Relaxed structures from a DFT study of these cases:
- Cu on Ga's site with added H near the interface of amorphous Al2O3 on amorphous InGaZnO4
- Cu on Ga's site near the interface of amorphous Al2O3 on amorphous InGaZnO4

They can include metastable forms and reference structures, such as a clean host or a free molecule. Learned potentials proposed many of the starting structures, and made any amorphous part.

A periodic cell (Al52CuGa19HIn20O158Zn20, charge +2, net moment 1 μB), relaxed in r2SCAN:
271
Lattice="11 0 0 0 11 0 0 0 25.6374" pbc="T T T"
Ga 8.273 3.725 0.101
O 7.587 9.46 0.197
O 0.281 9.89 0.224
In 2.607 3.965 0.488
Zn 6.81 0.117 0.741
Zn 3.506 0.542 0.678
O 5.731 7.187 0.659
In 9.42 9.077 1.046
Ga 5.702 5.3 1.091
In 3.61 7.535 1.074
O 1.42 7.714 1.118
O 5.807 3.206 1.165
O 8.995 5.206 1.17
In 0.014 6.136 1.201
O 3.852 5.402 1.309
O 3.002 2.196 1.646
Zn 0.1 2.868 1.604
O 9.142 3.011 1.621
O 3.339 9.813 1.6
O 0.257 0.954 1.688
Zn 1.464 9.624 1.83
O 0.951 4.464 2.192
O 5.751 0.268 2.379
O 9.642 7.494 2.514
O 8.772 10.562 2.473
Ga 5.83 2.109 2.578
O 6.405 5.547 2.872
Zn 8.43 5.833 3.048
Ga 10.346 0.261 3.115
O 4.313 7.707 3.095
Ga 2.855 2.026 3.461
O 0.396 9.706 3.485
In 4.257 9.884 3.511
Zn 8.896 2.888 3.58
O 7.256 2.011 3.719
O 1.056 6.71 3.661
O 4.621 2.665 3.893
Zn 5.011 4.687 3.996
Ga 1.359 4.876 3.979
Ga 10.728 7.954 3.962
O 2.874 0.354 4.168
Zn 2.871 7.12 4.25
In 7.372 10.898 4.157
O 9.369 4.565 4.303
In 6.012 7.325 4.338
O 1.646 3.018 4.383
O 10.126 1.464 4.488
O 6.007 9.389 4.509
O 3.225 5.198 4.564
O 7.921 6.888 5.005
O 2.944 8.815 5.138
Zn 1.578 10.162 5.055
O 6.202 4.194 5.527
O 8.77 10.083 5.516
Ga 5.649 2.426 5.561
Zn 0.11 2.99 5.661
O 10.638 8.116 5.752
O 6.558 0.912 5.926
O 0.855 4.947 5.896
In 8.265 4.984 6.007
O 5.065 6.82 6.184
In 2.771 4.074 6.393
In 9.772 0.573 6.522
O 4.089 2.345 6.602
In 8.665 8.245 6.609
Zn 0.286 6.565 6.758
O 0.837 10.757 6.755
O 9.664 2.679 7.006
In 3.846 8.285 6.955
Zn 2.702 0.952 7.091
O 1.45 2.549 7.17
O 4.117 10.396 7.311
O 9.402 6.309 7.403
Zn 5.625 5.422 7.468
O 1.718 7.722 7.657
In 6.332 10.829 7.656
O 7.389 4.484 7.843
O 7.028 8.818 7.821
O 3.958 4.532 8.04
Ga 0.824 9.346 7.975
O 8.391 0.447 8.144
In 8.038 2.583 8.527
O 6.022 1.927 8.642
Ga 4.357 2.766 8.594
O 10.11 9.078 8.639
In 0.18 3.045 8.768
O 3.301 1.206 9.105
Zn 8.555 5.53 9.055
O 4.145 8.315 9.077
Ga 3.856 10.24 9.204
O 10.912 1.081 9.435
O 5.907 6.122 9.38
O 1.959 9.791 9.453
Zn 2.26 7.609 9.62
O 9.412 3.81 9.677
In 6.276 8.168 9.677
O 5.656 10.416 9.801
O 1.597 3.855 10.032
In 9.32 10.934 9.993
Zn 1.621 0.62 10.08
O 8.353 7.081 10.232
Ga 9.996 7.94 10.154
O 0.477 6.929 10.397
Zn 6.055 1.296 10.527
O 4.502 3.484 10.453
Ga 4.743 5.338 10.514
O 8.016 1.503 10.576
O 3.059 6.222 10.747
Ga 2.83 3.062 11.237
O 9.772 9.402 11.317
In 0.93 5.215 11.565
O 2.176 1.418 11.699
H 3.035 6.479 11.697
In 9.103 2.794 11.773
O 6.216 8.516 11.899
Zn 7.751 6.387 12.016
O 3.691 9.324 12.05
O 5.231 1.273 12.236
O 5.402 6.067 12.204
O 10.899 3.537 12.319
Cu 4.615 7.749 12.318
O 8.114 4.579 12.387
Zn 5.254 10.393 12.451
O 2.712 4.284 12.586
O 10.093 0.953 12.752
Ga 0.911 1.241 13.012
Ga 9.885 9.081 13.138
O 3.214 7.225 13.319
O 8.472 7.774 13.293
Ga 2.314 9.078 13.307
O 0.578 8.285 13.4
Zn 4.253 4.896 13.487
O 0.335 5.62 13.589
Ga 5.93 2.095 13.678
O 7.789 2.21 13.698
O 1.599 10.733 13.847
Ga 6.898 8.447 13.906
O 5.865 3.897 14.008
Al 7.757 4.095 14.048
Al 0.04 3.959 14.112
O 6.383 10.19 14.093
O 0.938 2.439 14.357
Al 0.578 6.97 14.613
O 9.542 9.961 14.693
In 9.325 1.091 14.798
O 9.406 3.733 14.876
O 7.514 5.614 15.021
O 3.158 9.178 15.041
O 5.753 7.606 15.196
O 5.34 1.46 15.349
Al 3.668 7.485 15.327
O 4.152 5.708 15.354
O 1.994 6.739 15.587
Al 2.013 10.437 15.591
O 10.254 7.256 15.721
Al 6.218 10.954 15.685
O 3.092 3.404 15.792
Al 5.867 5.682 15.794
O 0.684 4.264 16.009
Al 1.428 2.503 16.076
Al 2.451 5.041 16.056
Al 8.675 6.506 16.069
O 7.842 0.355 16.234
Al 9.882 8.998 16.194
O 2.296 0.99 16.283
O 8.171 8.264 16.3
O 0.571 9.662 16.331
Al 4.614 2.767 16.394
O 10.553 1.866 16.522
Al 9.8 3.552 16.694
O 5.774 4.101 16.747
O 5.551 9.749 16.776
Al 6.525 8.215 16.931
O 8.936 5.14 17.198
O 8.081 2.814 17.291
O 3.956 7.668 17.276
O 6.663 6.392 17.355
Al 7.283 4.334 17.634
O 2.794 10.175 17.691
Al 7.907 1.157 17.801
O 2.511 5.231 17.82
O 4.323 1.946 17.91
Al 4.235 9.306 17.859
O 1.575 2.584 18.037
Al 1.062 9.597 18.035
Al 2.673 1.054 18.125
Al 2.755 6.875 18.347
O 10.168 9.096 18.395
O 10.35 3.516 18.497
O 1.392 7.957 18.534
Al 10.904 1.779 18.604
Al 1.174 4.3 18.641
O 6.488 0.523 18.655
O 6.753 8.503 18.707
O 0.895 0.198 18.804
O 9.336 0.805 18.761
O 0.139 5.745 18.881
Al 7.223 6.789 19.145
Al 9.476 5.049 19.211
Al 10.719 7.437 19.223
O 7.471 4.771 19.336
O 8.965 6.85 19.301
Al 5.125 1.515 19.456
O 4.582 9.353 19.646
Al 9.496 10.268 19.602
Al 6.403 9.973 19.8
O 3.389 0.88 19.873
O 3.484 6.736 19.947
O 1.906 4.237 20.331
O 0.469 1.906 20.424
O 5.979 2.839 20.412
O 5.973 6.416 20.363
O 8.025 10.141 20.496
Al 0.976 0.191 20.695
Al 6.162 4.653 20.781
Al 4.86 7.773 20.754
O 2.083 9.761 20.83
O 5.628 0.377 20.916
O 9.773 4.691 20.935
O 0.137 7.49 20.947
O 10.471 10.31 21.028
Al 3.761 10.463 20.95
Al 2.966 5.47 21.062
Al 1.302 2.999 21.462
O 6.207 8.804 21.482
O 4.394 4.572 21.649
Al 6.584 1.738 21.747
Al 1.676 8.166 21.748
Al 0.068 5.794 21.781
O 3.624 8.263 21.999
O 1.839 6.289 22.139
Al 7.632 9.585 22.123
O 8.247 2.304 22.251
O 7.194 4.83 22.295
Al 8.886 4.159 22.395
O 0.989 0.441 22.518
O 2.692 2.433 22.48
O 0.463 3.989 22.622
Al 10.625 10.192 22.829
O 3.876 10.932 22.756
Al 4.14 3.343 22.904
O 9.827 5.991 23.039
O 9.086 9.047 22.968
O 7.111 0.096 23.093
O 5.601 2.34 23.122
Al 2.456 0.838 23.297
O 0.775 8.823 23.263
O 5.055 6.474 23.592
Al 4.159 7.934 23.625
Al 6.591 5.757 23.686
Al 5.369 10.849 23.722
Al 8.459 1.344 23.762
Al 9.309 7.454 23.763
O 9.946 0.436 24.139
O 9.309 3.698 24.168
O 7.612 7.139 24.2
O 5.389 9.142 24.233
Al 0.091 3.935 24.31
O 4.061 3.453 24.671
O 2.853 8.064 24.764
O 2.12 0.529 24.958
Al 5.69 2.617 25.036
Al 1.063 8.379 25.003
O 6.674 4.616 25.09
O 5.198 0.79 25.24
O 7.52 1.95 25.179
O 1.008 5.118 25.232
Al 6.569 8.2 25.174
O 0.511 2.539 25.296
O 10.271 7.625 25.256
Al 0.386 0.718 25.448

A periodic cell (Al52CuGa19HIn20O158Zn20, charge +3), relaxed in r2SCAN:
271
Lattice="11 0 0 0 11 0 0 0 25.6374" pbc="T T T"
Ga 8.278 3.724 0.273
O 7.588 9.473 0.256
O 0.275 9.907 0.256
In 2.583 3.944 0.505
Zn 6.885 0.216 0.673
Zn 3.545 0.524 0.67
O 5.703 7.174 0.656
Ga 5.693 5.284 1.097
O 8.983 5.284 1.078
In 10.967 6.132 1.136
In 3.578 7.51 1.087
O 1.398 7.711 1.132
In 9.422 9.085 1.096
O 5.866 3.22 1.188
O 3.842 5.385 1.337
O 3.08 2.184 1.638
O 9.085 2.728 1.646
Zn 0.006 2.869 1.647
O 3.363 9.79 1.593
O 0.382 0.953 1.756
Zn 1.486 9.635 1.843
O 0.922 4.465 2.175
O 5.808 0.277 2.338
O 9.675 7.489 2.534
Ga 5.832 2.095 2.583
O 8.836 10.547 2.578
O 6.423 5.552 2.883
Zn 8.469 5.771 2.936
O 4.362 7.704 3.103
Ga 10.416 0.278 3.16
Ga 2.884 1.998 3.437
O 0.444 9.694 3.512
In 4.353 9.897 3.462
Zn 8.879 2.814 3.567
O 1.129 6.711 3.705
O 7.173 2.044 3.858
O 4.63 2.675 3.897
Zn 5.029 4.68 3.997
Ga 1.366 4.859 3.952
Ga 10.777 7.937 3.961
O 2.951 0.335 4.172
O 9.339 4.528 4.246
Zn 2.939 7.109 4.274
In 6.1 7.333 4.31
In 7.483 10.908 4.266
O 1.675 2.994 4.35
O 3.239 5.184 4.55
O 6.085 9.4 4.491
O 10.116 1.441 4.551
O 7.981 6.916 5.049
Zn 1.646 10.139 5.032
O 3.025 8.807 5.145
Ga 5.745 2.378 5.513
Zn 0.117 2.883 5.622
O 6.197 4.2 5.572
O 8.837 10.103 5.69
O 10.71 8.08 5.759
O 0.84 4.866 5.862
O 6.668 0.903 6.033
In 8.299 5.001 5.959
O 5.133 6.795 6.148
In 2.783 4.001 6.321
O 4.139 2.294 6.553
Zn 0.35 6.504 6.709
In 8.745 8.227 6.663
In 9.872 0.491 6.798
O 0.95 10.684 6.772
In 3.992 8.304 6.923
Zn 2.761 0.889 7.04
O 1.486 2.481 7.129
O 9.713 2.612 7.07
O 4.225 10.395 7.341
Zn 5.638 5.356 7.414
O 9.467 6.248 7.393
O 1.821 7.599 7.655
O 7.432 4.478 7.811
In 6.432 10.822 7.762
O 7.049 8.793 7.85
Ga 0.911 9.212 7.914
O 3.955 4.489 7.987
O 8.433 0.41 8.401
In 8.05 2.573 8.513
Ga 4.365 2.717 8.5
O 10.182 8.893 8.477
O 6.036 1.9 8.611
In 0.24 3.019 8.737
Zn 8.582 5.515 9.012
O 4.254 8.326 9.044
O 3.304 1.176 9.101
Ga 3.903 10.244 9.223
O 10.907 1.007 9.299
O 5.852 6.036 9.352
O 2.013 9.694 9.417
O 9.478 3.849 9.638
Zn 2.469 7.568 9.563
In 6.295 8.085 9.658
Zn 1.591 0.523 9.981
O 5.628 10.45 9.99
O 1.668 3.699 10.055
Ga 9.859 8.034 10.059
O 8.305 7.056 10.181
In 9.339 0.258 10.42
O 4.545 3.389 10.375
Ga 4.562 5.285 10.407
Zn 5.967 1.488 10.547
O 7.909 1.783 10.643
O 2.953 6.156 10.672
O 0.349 7.107 10.765
Ga 2.942 2.824 11.187
O 9.635 9.411 11.288
O 2.155 1.24 11.648
In 1.292 5.157 11.61
H 0.493 7.561 11.636
In 9.107 3.079 11.703
O 6.131 8.31 11.882
Zn 7.559 6.453 11.982
O 3.642 9.251 12.003
O 5.258 5.952 12.149
Cu 4.445 7.605 12.234
Zn 5.233 10.365 12.233
O 5.157 1.286 12.259
O 10.934 3.631 12.302
O 8.062 4.704 12.431
O 10.075 0.98 12.458
O 2.847 4.003 12.591
Ga 0.877 1.185 12.948
Ga 9.791 9.024 13.101
O 8.374 7.789 13.291
O 0.529 8.254 13.266
Ga 2.32 9.101 13.312
O 3.125 7.246 13.426
Zn 4.262 4.837 13.495
O 0.59 5.585 13.589
Ga 5.938 2.068 13.681
O 7.811 2.238 13.701
Ga 6.76 8.439 13.854
O 1.504 10.699 13.864
O 5.871 3.868 14.025
O 6.306 10.197 14.012
Al 0.044 3.984 14.101
Al 7.722 4.128 14.07
O 0.779 2.354 14.329
Al 0.631 6.984 14.565
O 9.546 10.023 14.598
In 9.305 1.138 14.77
O 9.396 3.833 14.851
O 7.452 5.633 15.045
O 3.126 9.211 15.06
O 5.712 7.617 15.209
O 4.111 5.705 15.341
Al 3.635 7.502 15.327
O 5.327 1.464 15.353
O 10.22 7.28 15.565
Al 1.965 10.434 15.62
Al 6.188 10.94 15.638
O 1.956 6.782 15.668
O 3.051 3.399 15.764
Al 5.815 5.715 15.834
O 0.665 4.255 15.967
Al 2.423 5.048 16.05
Al 8.667 6.518 16.02
Al 1.381 2.501 16.053
Al 9.844 9.016 16.075
O 7.822 0.351 16.19
O 2.247 1 16.272
O 8.18 8.274 16.308
O 0.499 9.664 16.344
Al 4.584 2.774 16.385
O 10.5 1.894 16.497
Al 9.772 3.588 16.679
O 5.73 4.122 16.765
O 5.535 9.755 16.764
Al 6.526 8.237 16.943
O 8.059 2.842 17.244
O 8.929 5.185 17.19
O 3.935 7.673 17.272
O 6.63 6.414 17.377
Al 7.26 4.36 17.625
O 2.74 10.174 17.666
Al 7.885 1.173 17.762
O 2.47 5.228 17.817
Al 4.199 9.32 17.838
O 4.284 1.956 17.901
O 1.53 2.595 18.022
Al 2.634 1.067 18.12
Al 1 9.598 18.057
Al 2.726 6.882 18.331
O 10.322 3.543 18.487
O 10.169 9.109 18.498
O 6.472 0.55 18.629
Al 10.874 1.797 18.62
O 1.364 7.958 18.552
O 9.311 0.827 18.742
Al 1.159 4.297 18.665
O 6.758 8.525 18.711
O 0.872 0.216 18.805
O 0.125 5.755 18.943
Al 9.441 5.058 19.229
Al 7.199 6.807 19.158
O 7.471 4.773 19.333
O 8.948 6.858 19.338
Al 10.689 7.464 19.251
Al 5.11 1.544 19.45
O 4.551 9.358 19.623
Al 9.469 10.31 19.633
Al 6.38 9.995 19.79
O 3.33 0.915 19.864
O 3.46 6.738 19.931
O 1.896 4.231 20.343
O 0.443 1.927 20.424
O 5.975 2.831 20.442
O 5.947 6.411 20.36
O 7.992 10.193 20.509
Al 0.977 0.206 20.697
Al 4.838 7.783 20.742
Al 6.147 4.644 20.798
O 2.087 9.771 20.842
O 5.56 0.379 20.867
Al 3.767 10.516 20.929
O 9.751 4.71 20.953
Al 2.955 5.477 21.049
O 0.114 7.486 20.992
O 10.46 10.339 21.052
Al 1.303 2.985 21.481
O 6.187 8.806 21.459
O 4.375 4.596 21.661
Al 6.585 1.678 21.806
Al 0.036 5.761 21.831
Al 1.684 8.207 21.784
O 3.607 8.209 22.02
O 1.797 6.296 22.115
Al 7.591 9.626 22.135
O 8.255 2.34 22.237
O 7.18 4.861 22.307
Al 8.849 4.17 22.397
O 0.993 0.485 22.511
O 2.696 2.453 22.506
O 0.443 3.983 22.631
O 3.867 10.927 22.75
Al 4.14 3.373 22.93
Al 10.604 10.247 22.857
O 6.998 0.118 23.01
O 9.061 9.077 22.979
O 5.609 2.404 23.129
O 9.78 5.953 23.094
Al 2.463 0.845 23.305
O 0.768 8.869 23.271
O 5.026 6.439 23.64
Al 6.586 5.76 23.724
Al 4.154 7.921 23.652
Al 5.351 10.834 23.732
Al 9.276 7.473 23.774
Al 8.678 1.681 23.852
O 9.993 0.515 24.174
O 9.308 3.529 24.19
O 7.583 7.165 24.21
Al 0.099 3.91 24.329
O 5.376 9.13 24.258
O 4.062 3.478 24.698
O 2.829 8.053 24.769
O 2.136 0.516 24.963
Al 5.707 2.643 25.028
Al 1.047 8.403 25.017
O 6.691 4.602 25.102
O 5.193 0.811 25.223
O 7.51 1.949 25.193
O 1.007 5.128 25.201
O 10.269 7.664 25.238
Al 6.569 8.226 25.217
O 0.564 2.557 25.353
Al 0.431 0.73 25.508

A periodic cell (Al52CuGa19HIn20O158Zn20, charge +3), relaxed in r2SCAN:
271
Lattice="11 0 0 0 11 0 0 0 25.6374" pbc="T T T"
O 7.575 9.486 0.235
O 0.274 9.914 0.239
Ga 8.298 3.744 0.277
In 2.588 3.956 0.51
Zn 6.916 0.239 0.695
Zn 3.535 0.552 0.678
O 5.706 7.19 0.659
Ga 5.698 5.303 1.076
O 8.987 5.307 1.087
In 3.585 7.525 1.089
O 1.4 7.726 1.139
In 9.413 9.095 1.052
O 5.844 3.234 1.176
In 10.969 6.143 1.151
O 3.847 5.393 1.35
O 9.105 2.722 1.629
Zn 0.024 2.891 1.637
O 3.336 9.85 1.646
O 0.394 0.965 1.739
O 3.072 2.197 1.673
Zn 1.46 9.649 1.836
O 0.94 4.484 2.184
O 5.831 0.298 2.392
O 9.641 7.534 2.521
O 8.793 10.602 2.49
Ga 5.798 2.135 2.579
O 6.411 5.568 2.867
Zn 8.458 5.808 2.936
Ga 10.369 0.309 3.099
O 4.318 7.725 3.097
Ga 2.849 2.034 3.473
Zn 8.872 2.881 3.532
O 0.4 9.733 3.501
In 4.274 9.915 3.528
O 1.055 6.729 3.718
O 7.161 2.134 3.834
O 4.602 2.719 3.901
Zn 4.981 4.727 3.957
Ga 1.344 4.89 3.977
Ga 10.722 7.981 3.956
In 7.377 10.941 4.141
Zn 2.875 7.141 4.242
O 2.931 0.412 4.311
O 9.376 4.569 4.254
In 6.061 7.344 4.271
O 1.637 3.038 4.379
O 10.119 1.473 4.506
O 6.022 9.408 4.522
O 3.215 5.221 4.596
O 7.946 6.922 5.008
Zn 1.573 10.158 5.042
O 2.961 8.839 5.13
Ga 5.748 2.467 5.483
O 6.182 4.284 5.545
O 8.739 10.107 5.544
Zn 0.137 2.982 5.665
O 10.642 8.163 5.756
O 6.608 0.944 5.947
O 0.858 4.949 5.925
In 8.311 5.019 5.957
O 5.108 6.829 6.131
In 2.799 4.114 6.414
In 9.803 0.571 6.515
O 4.17 2.421 6.597
In 8.658 8.262 6.587
Zn 0.276 6.587 6.705
O 0.889 10.778 6.769
Zn 2.772 0.971 6.937
In 3.936 8.311 6.893
O 9.731 2.671 7.033
O 1.521 2.578 7.186
Zn 5.698 5.388 7.333
O 4.238 10.406 7.259
O 9.401 6.34 7.402
O 1.744 7.736 7.593
In 6.42 10.826 7.636
O 7.445 4.447 7.792
O 7.059 8.829 7.867
Ga 0.867 9.356 7.966
O 4.026 4.554 8.134
O 8.447 0.441 8.163
In 8.084 2.567 8.522
Ga 4.395 2.678 8.547
O 10.164 9.117 8.65
O 6.067 1.855 8.654
In 0.217 3.11 8.766
O 3.316 1.15 9.016
Zn 8.546 5.535 9.027
O 4.168 8.309 9.02
Ga 3.913 10.257 9.117
O 5.94 6.087 9.274
O 10.911 1.162 9.477
Zn 2.243 7.435 9.454
O 2.017 9.792 9.469
O 9.421 3.837 9.67
In 6.271 8.111 9.674
Zn 1.638 0.664 9.981
O 1.665 3.916 10.027
O 5.629 10.354 9.957
In 9.36 10.956 10.021
Ga 4.553 5.213 10.1
Ga 10.03 7.963 10.127
O 8.373 7.099 10.233
O 4.487 3.357 10.405
O 0.483 6.913 10.352
Zn 6.074 1.331 10.558
O 8.033 1.52 10.587
O 3.105 6.301 10.717
H 2.714 9.359 11.014
Ga 2.83 3.015 11.237
O 9.787 9.399 11.324
In 1.099 5.31 11.615
O 2.166 1.373 11.665
In 9.169 2.802 11.751
Cu 4.224 7.394 11.824
O 3.302 9.167 11.786
O 5.186 5.899 11.946
Zn 8.108 6.359 12.044
O 5.825 8.377 12.042
O 5.179 1.18 12.229
Zn 5.244 10.281 12.249
O 10.944 3.605 12.278
O 8.135 4.559 12.387
O 2.728 4.224 12.606
O 10.106 0.975 12.745
Ga 0.934 1.193 13.018
O 8.363 7.847 13.244
Ga 9.836 9.092 13.153
Zn 4.267 4.903 13.446
O 0.51 8.257 13.435
Ga 2.258 8.992 13.411
O 3.214 7.279 13.495
Ga 5.898 2.045 13.65
O 0.37 5.623 13.603
O 7.759 2.191 13.68
Ga 6.694 8.378 13.821
O 5.85 3.871 13.932
O 1.607 10.698 13.868
Al 7.737 4.062 14.043
O 6.303 10.157 14.033
Al 0.053 3.954 14.09
O 0.972 2.441 14.323
Al 0.556 6.952 14.66
O 9.542 9.975 14.701
In 9.294 1.098 14.793
O 9.408 3.708 14.844
O 7.494 5.595 15.007
O 3.181 9.207 15.088
O 5.725 7.577 15.229
O 5.32 1.447 15.332
O 4.142 5.678 15.346
Al 3.697 7.489 15.338
O 1.985 6.749 15.633
Al 2.018 10.433 15.639
Al 6.188 10.921 15.634
O 10.216 7.236 15.732
O 3.087 3.391 15.802
Al 5.853 5.673 15.813
O 0.68 4.261 15.986
Al 1.422 2.501 16.068
Al 2.457 5.029 16.059
Al 8.623 6.504 16.1
O 7.807 0.343 16.201
Al 9.863 8.992 16.192
O 2.291 0.997 16.292
O 8.168 8.268 16.331
O 0.558 9.641 16.345
Al 4.607 2.743 16.395
O 10.558 1.866 16.491
Al 9.799 3.545 16.677
O 5.778 4.08 16.731
O 5.54 9.741 16.77
Al 6.523 8.222 16.942
O 8.93 5.12 17.192
O 8.086 2.79 17.265
O 6.683 6.382 17.347
O 3.956 7.654 17.287
Al 7.283 4.298 17.635
O 2.776 10.167 17.686
Al 7.889 1.131 17.779
O 2.492 5.225 17.824
O 4.322 1.94 17.919
Al 4.224 9.302 17.859
O 1.561 2.584 18.037
Al 2.665 1.06 18.137
Al 1.044 9.589 18.052
Al 2.748 6.87 18.352
O 10.165 9.09 18.43
O 10.342 3.513 18.49
Al 10.895 1.773 18.612
O 1.379 7.946 18.552
O 6.483 0.512 18.65
O 9.332 0.792 18.735
Al 1.17 4.285 18.657
O 6.739 8.487 18.715
O 0.889 0.197 18.808
O 0.131 5.737 18.912
Al 9.456 5.032 19.213
Al 7.205 6.774 19.153
Al 10.699 7.438 19.225
O 7.472 4.749 19.334
O 8.956 6.837 19.302
Al 5.13 1.516 19.471
O 4.562 9.339 19.643
Al 9.483 10.276 19.619
Al 6.389 9.962 19.805
O 3.351 0.898 19.879
O 3.469 6.727 19.951
O 1.894 4.229 20.344
O 0.454 1.908 20.424
O 5.952 6.387 20.357
O 5.991 2.808 20.454
O 8.011 10.153 20.505
Al 0.987 0.191 20.695
Al 6.152 4.623 20.803
Al 4.853 7.763 20.759
O 2.094 9.759 20.838
O 5.577 0.354 20.886
O 9.759 4.705 20.943
Al 3.777 10.492 20.946
O 0.12 7.476 20.968
O 10.476 10.309 21.037
Al 2.959 5.463 21.062
Al 1.301 2.98 21.477
O 6.206 8.782 21.469
O 4.38 4.574 21.658
Al 6.598 1.662 21.821
Al 0.043 5.76 21.817
Al 1.688 8.194 21.775
O 3.613 8.218 22.021
O 1.802 6.291 22.122
Al 7.601 9.617 22.143
O 8.263 2.338 22.246
O 7.187 4.853 22.308
Al 8.861 4.173 22.393
O 0.996 0.465 22.511
O 2.691 2.447 22.505
O 0.443 3.98 22.627
O 3.873 10.927 22.762
Al 4.14 3.359 22.931
Al 10.611 10.234 22.851
O 7.006 0.11 23.018
O 9.074 9.075 22.984
O 5.609 2.386 23.138
O 9.786 5.948 23.084
Al 2.464 0.84 23.303
O 0.774 8.854 23.265
O 5.03 6.442 23.624
Al 6.588 5.763 23.716
Al 4.157 7.92 23.652
Al 5.357 10.839 23.749
Al 9.284 7.465 23.77
Al 8.69 1.693 23.863
O 10.002 0.521 24.172
O 9.318 3.537 24.195
O 7.588 7.169 24.204
Al 0.109 3.926 24.327
O 5.372 9.132 24.256
O 4.061 3.475 24.699
O 2.838 8.064 24.779
O 2.141 0.523 24.964
Al 5.713 2.644 25.031
Al 1.052 8.402 25.012
O 6.701 4.612 25.102
O 5.202 0.81 25.25
O 7.514 1.958 25.197
O 1.01 5.143 25.207
O 10.277 7.662 25.233
Al 6.566 8.227 25.207
O 0.582 2.57 25.344
Al 0.434 0.742 25.494
